Relaxed structures: P42/n Zr3Si(110) on Fd-3m LaMg2(110)

2 cells of Zr3Si(110) on 3 of LaMg2(110), with [001] along [1-1-2]; the film is strained by −1.3% and −2.5% in the plane and +1.4% along its normal. The learned potential PET-MAD placed the film on the substrate, for up to three pairs of terminations. DFT then relaxed up to 6 Å on each side of the interface, with the rest of the substrate held and the rest of the film rigid, and the same atoms of each slab alone.

The strained slab of P42/n Zr3Si(110) alone (32 Si and 96 Zr atoms), relaxed in r2SCAN+rVV10:
128
Lattice="6.1934 8.7588 0 -12.3869 8.7588 0 0 0 28" pbc="T T F"
Zr -0.559 4.444 6.846
Zr -8.197 6.781 6.844
Zr 2.538 8.823 6.846
Zr -5.1 11.16 6.844
Si 0.575 2.043 7.179
Si 3.672 6.423 7.179
Si -5.555 6.512 7.18
Si -2.458 10.891 7.18
Zr 2.457 4.007 7.76
Si -1.575 6.756 7.809
Zr 5.554 8.387 7.76
Zr -3.682 8.463 7.76
Si 1.522 11.135 7.809
Si -7.618 11.347 7.807
Zr -0.585 12.842 7.76
Si -4.522 15.727 7.807
Zr -3.565 4.923 8.191
Zr -0.468 9.303 8.191
Zr -9.651 9.455 8.189
Zr -6.554 13.835 8.189
Zr -1.991 2.247 8.354
Zr 1.105 6.626 8.354
Zr -6.602 8.864 8.352
Zr -3.506 13.243 8.352
Zr 0.734 2.188 9.95
Zr -0.852 4.812 9.889
Zr 3.831 6.567 9.95
Zr -8.641 6.935 9.885
Zr 2.245 9.192 9.889
Zr -5.545 11.315 9.885
Zr -5.638 6.315 9.95
Zr -2.542 10.695 9.95
Si 1.822 4.757 10.373
Zr -2.178 7.538 10.405
Si -4.602 8.814 10.372
Si 4.919 9.136 10.373
Zr -8.557 11.653 10.403
Zr 0.919 11.917 10.405
Si -1.505 13.193 10.372
Zr -5.46 16.032 10.403
Si -3.397 5.168 11.032
Si -9.826 9.213 11.029
Si -0.301 9.547 11.032
Si -6.729 13.592 11.029
Zr -2.237 2.673 11.576
Zr 0.86 7.053 11.576
Zr -7.087 8.954 11.574
Zr -3.991 13.334 11.574
Zr 0.278 0.746 12.742
Zr 3.374 5.125 12.742
Zr -4.436 7.234 12.74
Zr -1.339 11.613 12.74
Zr 0.64 3.92 12.82
Zr -7.303 5.832 12.82
Zr 3.737 8.299 12.82
Zr -4.207 10.211 12.82
Zr -1.723 5.587 13.247
Zr -9.671 7.491 13.248
Zr 1.374 9.967 13.247
Zr -6.574 11.87 13.248
Zr -4.595 4.186 13.329
Zr -1.498 8.565 13.329
Zr -9.306 10.67 13.327
Zr -6.21 15.049 13.327
Zr -1.941 2.464 14.522
Zr 1.156 6.844 14.522
Zr -6.793 8.751 14.518
Zr -3.696 13.131 14.518
Si 0.78 2.215 15.02
Si -5.645 6.267 15.018
Si 3.877 6.594 15.02
Si -2.548 10.646 15.018
Zr 2.624 4.126 15.678
Si -1.329 6.981 15.693
Zr -3.754 8.265 15.677
Zr 5.721 8.505 15.678
Si -7.746 11.04 15.695
Si 1.768 11.36 15.693
Zr -0.657 12.644 15.677
Si -4.649 15.419 15.695
Zr -3.401 5.093 16.125
Zr -9.765 9.247 16.127
Zr -0.304 9.472 16.125
Zr -6.669 13.627 16.127
Zr -0.39 4.481 16.171
Zr -8.179 6.612 16.172
Zr 2.706 8.861 16.171
Zr -5.082 10.991 16.172
Zr 0.603 1.964 17.839
Zr -2.443 2.555 17.804
Zr 3.699 6.343 17.839
Zr -5.477 6.508 17.837
Zr 0.653 6.934 17.804
Zr -7.048 9.182 17.8
Zr -2.38 10.887 17.837
Zr -3.952 13.561 17.8
Si 1.593 4.446 18.261
Zr -2.385 7.239 18.282
Si 4.69 8.825 18.261
Si -4.39 9.124 18.258
Zr 0.712 11.618 18.282
Zr -8.344 11.943 18.283
Si -1.294 13.503 18.258
Zr -5.247 16.322 18.283
Si -3.641 4.798 18.936
Si -0.545 9.177 18.936
Si -9.562 9.562 18.939
Si -6.466 13.942 18.939
Zr -0.871 4.601 19.529
Zr -8.453 7.015 19.526
Zr 2.225 8.98 19.529
Zr -5.356 11.394 19.526
Zr -0.962 1.583 20.469
Zr 2.135 5.962 20.469
Zr -5.635 8.109 20.464
Zr -2.538 12.488 20.464
Zr 1.913 2.904 20.642
Zr -5.929 4.966 20.638
Zr 5.01 7.283 20.642
Zr -2.833 9.346 20.638
Zr -3.67 2.947 20.901
Zr -0.573 7.326 20.901
Zr -7.822 10.198 20.905
Zr -4.726 14.578 20.905
Zr -3.286 6.292 21.176
Zr -10.865 8.733 21.17
Zr -0.189 10.671 21.176
Zr -7.768 13.112 21.17
